Relaxed structures: I-42d AgInS2(101) on F-43m GaSb(110)

2 cells of AgInS2(101) on 3 of GaSb(110), with [010] along [001]; the film is strained by +4.0% and +2.3% in the plane and −4.0% along its normal. The learned potential PET-MAD placed the film on the substrate, for up to three pairs of terminations. DFT then relaxed up to 6 Å on each side of the interface, with the rest of the substrate held and the rest of the film rigid, and the same atoms of each slab alone.

The interface (20 Ag, 33 Ga, 20 In, 40 S and 33 Sb atoms), relaxed in r2SCAN+rVV10:
146
Lattice="0 6.1097 0 -12.9606 0 0 0 0 61.44" pbc="T T F"
Sb -10.806 1.736 6.966
Sb -6.486 1.736 6.966
Sb -2.165 1.736 6.966
Ga -8.648 0.458 7.746
Ga -4.328 0.458 7.746
Ga -0.007 0.458 7.746
Ga -10.796 3.026 9.304
Ga -6.476 3.026 9.304
Ga -2.155 3.026 9.304
Sb -12.958 4.568 9.431
Sb -8.637 4.568 9.431
Sb -4.317 4.568 9.431
Sb -10.797 1.552 11.539
Sb -6.477 1.552 11.539
Sb -2.157 1.552 11.539
Ga -12.958 0.015 11.575
Ga -8.637 0.015 11.575
Ga -4.317 0.015 11.575
Ga -10.8 3.055 13.72
Ga -6.48 3.055 13.72
Ga -2.16 3.055 13.72
Sb -8.64 4.582 13.72
Sb -4.32 4.582 13.72
Sb 0 4.582 13.72
Ga -8.64 0 15.88
Ga -4.32 0 15.88
Ga 0 0 15.88
Sb -10.8 1.527 15.88
Sb -6.48 1.527 15.88
Sb -2.16 1.527 15.88
Ga -10.8 3.055 18.04
Ga -6.48 3.055 18.04
Ga -2.16 3.055 18.04
Sb -8.64 4.582 18.04
Sb -4.32 4.582 18.04
Sb 0 4.582 18.04
Ga -8.64 0 20.201
Ga -4.32 0 20.201
Ga 0 0 20.201
Sb -10.8 1.527 20.201
Sb -6.48 1.527 20.201
Sb -2.16 1.527 20.201
Ga -10.8 3.055 22.361
Ga -6.48 3.055 22.361
Ga -2.16 3.055 22.361
Sb -8.64 4.582 22.361
Sb -4.32 4.582 22.361
Sb 0 4.582 22.361
Ga -4.303 0.007 24.511
Sb -10.804 1.523 24.52
Sb -6.49 1.521 24.528
Sb -2.135 1.497 24.465
Ga -12.951 6.081 24.523
Ga -8.656 6.096 24.574
Ga -6.464 3.212 26.567
Sb -4.202 4.519 26.603
Ga -2.11 2.875 26.682
Ga -10.837 3.061 26.673
Sb -0.045 4.57 26.684
Sb -8.685 4.593 26.814
Ga -4.157 0.07 28.616
Sb -6.37 1.567 28.606
Sb -10.926 1.351 28.729
Ga -8.551 0.142 28.933
Ga -0.279 6.035 28.901
Sb -2.196 1.736 29.025
S -10.701 2.898 30.656
S -4.787 5.204 30.688
In -12.86 4.474 30.99
In -6.082 1.216 31.334
S -8.27 5.898 31.393
S -1.393 2.908 32.197
In -10.16 1.159 32.4
In -3.499 4.05 32.475
S -11.877 5.66 33.034
S -5.464 2.627 33.219
Ag -7.499 4.237 33.248
Ag -0.92 0.913 33.711
S -9.275 2.575 34.215
S -2.959 5.657 34.315
Ag -11.207 4.068 34.965
Ag -4.877 0.944 35.161
S -6.927 5.614 35.444
S -0.308 2.676 35.553
In -8.681 1.115 36.155
In -2.201 4.17 36.155
S -4.18 2.783 36.756
S -10.661 5.838 36.756
In -12.646 1.114 37.345
In -6.165 4.169 37.345
S -8.066 2.684 37.979
S -1.586 5.739 37.979
Ag -3.629 1.048 38.576
Ag -10.109 4.103 38.576
S -12.068 2.594 39.25
S -5.588 5.649 39.25
Ag -7.536 1.062 39.925
Ag -1.055 4.117 39.925
S -3.092 2.679 40.515
S -9.572 5.734 40.515
In -11.469 1.115 41.151
In -4.988 4.17 41.151
S -6.967 2.783 41.752
S -0.487 5.838 41.752
In -2.472 1.114 42.341
In -8.953 4.169 42.341
S -10.853 2.684 42.975
S -4.373 5.739 42.975
Ag -6.416 1.048 43.572
Ag -12.896 4.103 43.572
S -1.895 2.594 44.246
S -8.375 5.649 44.246
Ag -10.323 1.062 44.921
Ag -3.843 4.117 44.921
S -5.879 2.679 45.511
S -12.36 5.734 45.511
In -1.295 1.115 46.147
In -7.776 4.17 46.147
S -9.755 2.783 46.748
S -3.274 5.838 46.748
In -5.259 1.114 47.337
In -11.74 4.169 47.337
S -0.68 2.684 47.971
S -7.16 5.739 47.971
Ag -9.203 1.048 48.568
Ag -2.723 4.103 48.568
S -4.682 2.594 49.242
S -11.162 5.649 49.242
Ag -0.149 1.062 49.917
Ag -6.63 4.117 49.917
S -8.616 2.652 50.501
S -2.136 5.707 50.501
In -3.987 1.13 51.116
In -10.468 4.185 51.116
S -12.47 2.827 51.708
S -5.99 5.882 51.708
In -7.928 1.208 52.439
In -1.448 4.262 52.439
S -3.469 2.807 52.913
S -9.949 5.862 52.913
Ag -12.367 0.808 53.123
Ag -5.887 3.862 53.123
Ag -2.218 1.054 53.911
Ag -8.698 4.109 53.911
S -7.266 2.328 54.49
S -0.786 5.382 54.49

The strained slab of I-42d AgInS2(101) alone (20 Ag, 20 In and 40 S atoms), relaxed in r2SCAN+rVV10:
80
Lattice="0 6.1097 0 -12.9606 0 0 0 0 38.4" pbc="T T F"
S -10.645 2.756 7.266
S -4.167 5.807 7.265
S -1.612 2.756 8.201
S -8.093 5.812 8.203
In -5.923 0.752 8.48
In -12.403 3.807 8.481
In -9.959 1.131 8.94
In -3.478 4.184 8.939
S -5.476 2.809 9.714
S -11.957 5.867 9.712
Ag -7.602 4.258 10.147
Ag -1.125 1.206 10.151
S -9.345 2.563 10.911
S -2.865 5.617 10.909
Ag -4.77 1.083 11.528
Ag -11.25 4.141 11.523
S -0.318 2.678 12.155
S -6.799 5.731 12.155
In -8.672 1.12 12.8
In -2.191 4.175 12.8
S -4.17 2.788 13.401
S -10.651 5.843 13.401
In -12.636 1.119 13.99
In -6.156 4.174 13.99
S -8.056 2.689 14.624
S -1.576 5.744 14.624
Ag -3.619 1.053 15.221
Ag -10.099 4.108 15.221
S -12.059 2.599 15.895
S -5.578 5.654 15.895
Ag -7.526 1.067 16.57
Ag -1.046 4.122 16.57
S -3.082 2.684 17.16
S -9.563 5.739 17.16
In -11.459 1.12 17.796
In -4.979 4.175 17.796
S -6.957 2.788 18.397
S -0.477 5.843 18.397
In -2.462 1.119 18.986
In -8.943 4.174 18.986
S -10.843 2.689 19.62
S -4.363 5.744 19.62
Ag -6.406 1.053 20.217
Ag -12.886 4.108 20.217
S -1.885 2.599 20.891
S -8.365 5.654 20.891
Ag -10.313 1.067 21.566
Ag -3.833 4.122 21.566
S -5.87 2.684 22.156
S -12.35 5.739 22.156
In -1.285 1.12 22.792
In -7.766 4.175 22.792
S -9.745 2.788 23.393
S -3.264 5.843 23.393
In -5.25 1.119 23.982
In -11.73 4.174 23.982
S -0.67 2.689 24.616
S -7.15 5.744 24.616
Ag -9.193 1.053 25.213
Ag -2.713 4.108 25.213
S -4.672 2.599 25.887
S -11.153 5.654 25.887
Ag -0.14 1.067 26.562
Ag -6.62 4.122 26.562
S -8.607 2.657 27.145
S -2.126 5.712 27.145
In -3.977 1.135 27.761
In -10.458 4.19 27.761
S -12.461 2.832 28.353
S -5.98 5.887 28.353
In -7.919 1.212 29.084
In -1.438 4.267 29.084
S -3.459 2.812 29.558
S -9.94 5.867 29.558
Ag -12.357 0.812 29.768
Ag -5.877 3.867 29.768
Ag -2.208 1.059 30.556
Ag -8.688 4.114 30.556
S -7.256 2.333 31.135
S -0.776 5.387 31.135

The interface (20 Ag, 33 Ga, 20 In, 40 S and 33 Sb atoms), relaxed in r2SCAN+rVV10:
146
Lattice="0 6.1097 0 -12.9606 0 0 0 0 60.48" pbc="T T F"
Sb -10.806 1.736 6.522
Sb -6.486 1.736 6.522
Sb -2.165 1.736 6.522
Ga -8.648 0.458 7.302
Ga -4.328 0.458 7.302
Ga -0.007 0.458 7.302
Ga -10.796 3.026 8.86
Ga -6.476 3.026 8.86
Ga -2.155 3.026 8.86
Sb -12.958 4.568 8.988
Sb -8.637 4.568 8.988
Sb -4.317 4.568 8.988
Ga -12.958 0.015 11.131
Ga -8.637 0.015 11.131
Ga -4.317 0.015 11.131
Sb -10.797 1.552 11.095
Sb -6.477 1.552 11.095
Sb -2.157 1.552 11.095
Ga -10.8 3.055 13.277
Ga -6.48 3.055 13.277
Ga -2.16 3.055 13.277
Sb -8.64 4.582 13.277
Sb -4.32 4.582 13.277
Sb 0 4.582 13.277
Ga -8.64 0 15.437
Ga -4.32 0 15.437
Ga 0 0 15.437
Sb -10.8 1.527 15.437
Sb -6.48 1.527 15.437
Sb -2.16 1.527 15.437
Ga -10.8 3.055 17.597
Ga -6.48 3.055 17.597
Ga -2.16 3.055 17.597
Sb -8.64 4.582 17.597
Sb -4.32 4.582 17.597
Sb 0 4.582 17.597
Ga -8.64 0 19.757
Ga -4.32 0 19.757
Ga 0 0 19.757
Sb -10.8 1.527 19.757
Sb -6.48 1.527 19.757
Sb -2.16 1.527 19.757
Ga -10.8 3.055 21.917
Ga -6.48 3.055 21.917
Ga -2.16 3.055 21.917
Sb -8.64 4.582 21.917
Sb -4.32 4.582 21.917
Sb 0 4.582 21.917
Sb -2.17 1.509 24.025
Ga -8.66 0.006 24.08
Sb -10.814 1.545 24.101
Sb -6.485 1.526 24.085
Ga -12.953 6.109 24.083
Ga -4.34 6.102 24.077
Ga -2.168 3.06 26.131
Sb -8.65 4.477 26.217
Ga -10.902 3.049 26.3
Ga -6.428 3.033 26.259
Sb -4.319 4.637 26.268
Sb -0.047 4.65 26.284
Ga -8.512 0.236 28.019
Ga -4.161 0.265 28.314
Sb -10.942 1.258 28.348
Sb -2.117 1.915 28.442
Sb -6.484 1.751 28.603
Ga -0.309 5.933 28.636
Ag -8.035 3.529 29.993
S -4.388 5.107 30.348
S -10.528 2.674 30.357
Ag -12.839 4.218 30.536
Ag -1.987 6.051 30.629
Ag -5.775 0.773 31.444
S -8.006 5.545 31.542
S -1.356 2.312 31.742
In -9.935 0.981 32.157
In -3.235 3.846 32.202
S -11.764 5.529 32.754
S -5.298 2.633 32.943
In -7.33 4.008 33.429
In -0.73 0.768 33.562
S -9.129 2.394 34.05
S -2.674 5.413 34.093
Ag -4.646 0.82 34.62
Ag -11.128 3.907 34.621
S -0.077 2.329 35.351
S -6.557 5.384 35.351
Ag -8.505 0.797 36.026
Ag -2.024 3.852 36.026
S -4.061 2.414 36.616
S -10.541 5.469 36.616
In -12.438 0.85 37.252
In -5.957 3.905 37.252
S -7.936 2.518 37.853
S -1.456 5.573 37.853
In -3.441 0.849 38.442
In -9.921 3.904 38.442
S -11.822 2.419 39.076
S -5.342 5.474 39.076
Ag -7.385 0.783 39.673
Ag -0.904 3.838 39.673
S -2.864 2.329 40.347
S -9.344 5.384 40.347
Ag -11.292 0.797 41.022
Ag -4.811 3.852 41.022
S -6.848 2.414 41.612
S -0.368 5.469 41.612
In -2.264 0.85 42.248
In -8.745 3.905 42.248
S -10.723 2.518 42.849
S -4.243 5.573 42.849
In -6.228 0.849 43.438
In -12.709 3.904 43.438
S -1.649 2.419 44.072
S -8.129 5.474 44.072
Ag -10.172 0.783 44.669
Ag -3.691 3.838 44.669
S -5.651 2.329 45.343
S -12.131 5.384 45.343
Ag -1.118 0.797 46.018
Ag -7.599 3.852 46.018
S -9.635 2.414 46.608
S -3.155 5.469 46.608
In -5.051 0.85 47.244
In -11.532 3.905 47.244
S -0.55 2.518 47.845
S -7.03 5.573 47.845
In -9.015 0.849 48.434
In -2.535 3.904 48.434
S -4.436 2.419 49.068
S -10.916 5.474 49.068
Ag -12.935 0.829 49.738
Ag -6.455 3.884 49.738
S -8.355 2.292 50.329
S -1.875 5.347 50.329
Ag -3.628 0.945 51.066
Ag -10.108 3.999 51.066
S -12.224 2.55 51.537
S -5.744 5.605 51.537
In -7.754 0.858 52.301
In -1.274 3.913 52.301
In -11.794 0.479 52.753
In -5.313 3.534 52.753
S -3.141 2.484 53.027
S -9.622 5.539 53.027
S -7.073 2.49 53.97
S -0.592 5.545 53.97

The strained slab of I-42d AgInS2(101) alone (20 Ag, 20 In and 40 S atoms), relaxed in r2SCAN+rVV10:
80
Lattice="0 6.1097 0 -12.9606 0 0 0 0 38.4" pbc="T T F"
S -10.474 2.097 7.263
S -3.995 5.152 7.266
Ag -2.583 0.832 7.854
Ag -9.061 3.888 7.853
Ag -5.389 0.561 8.629
Ag -11.872 3.617 8.623
S -1.328 2.579 8.861
S -7.807 5.635 8.861
In -9.825 0.991 9.326
In -3.345 4.044 9.328
S -5.296 2.602 10.021
S -11.777 5.656 10.015
In -0.816 0.892 10.648
In -7.297 3.947 10.648
S -9.15 2.42 11.276
S -2.667 5.475 11.276
Ag -4.686 0.853 11.796
Ag -11.17 3.911 11.793
S -0.084 2.338 12.518
S -6.565 5.393 12.518
Ag -8.512 0.805 13.194
Ag -2.032 3.86 13.194
S -4.069 2.423 13.784
S -10.549 5.478 13.784
In -12.445 0.859 14.42
In -5.965 3.914 14.42
S -7.944 2.526 15.02
S -1.464 5.581 15.02
In -3.449 0.858 15.61
In -9.929 3.912 15.61
S -11.83 2.428 16.244
S -5.349 5.482 16.244
Ag -7.392 0.792 16.84
Ag -0.912 3.846 16.84
S -2.872 2.338 17.515
S -9.352 5.393 17.515
Ag -11.3 0.805 18.19
Ag -4.819 3.86 18.19
S -6.856 2.423 18.78
S -0.376 5.478 18.78
In -2.272 0.859 19.416
In -8.752 3.914 19.416
S -10.731 2.526 20.016
S -4.251 5.581 20.016
In -6.236 0.858 20.606
In -12.716 3.912 20.606
S -1.656 2.428 21.24
S -8.137 5.482 21.24
Ag -10.18 0.792 21.836
Ag -3.699 3.846 21.836
S -5.659 2.338 22.511
S -12.139 5.393 22.511
Ag -1.126 0.805 23.186
Ag -7.606 3.86 23.186
S -9.643 2.423 23.776
S -3.163 5.478 23.776
In -5.059 0.859 24.412
In -11.539 3.914 24.412
S -0.558 2.526 25.012
S -7.038 5.581 25.012
In -9.023 0.858 25.602
In -2.543 3.912 25.602
S -4.444 2.428 26.236
S -10.924 5.482 26.236
Ag -12.943 0.838 26.905
Ag -6.462 3.893 26.905
S -8.363 2.3 27.496
S -1.883 5.355 27.496
Ag -3.636 0.953 28.234
Ag -10.116 4.008 28.234
S -12.232 2.559 28.704
S -5.752 5.614 28.704
In -7.762 0.866 29.468
In -1.282 3.921 29.468
In -11.801 0.488 29.92
In -5.321 3.542 29.92
S -3.149 2.492 30.195
S -9.63 5.547 30.195
S -7.08 2.498 31.137
S -0.6 5.553 31.137
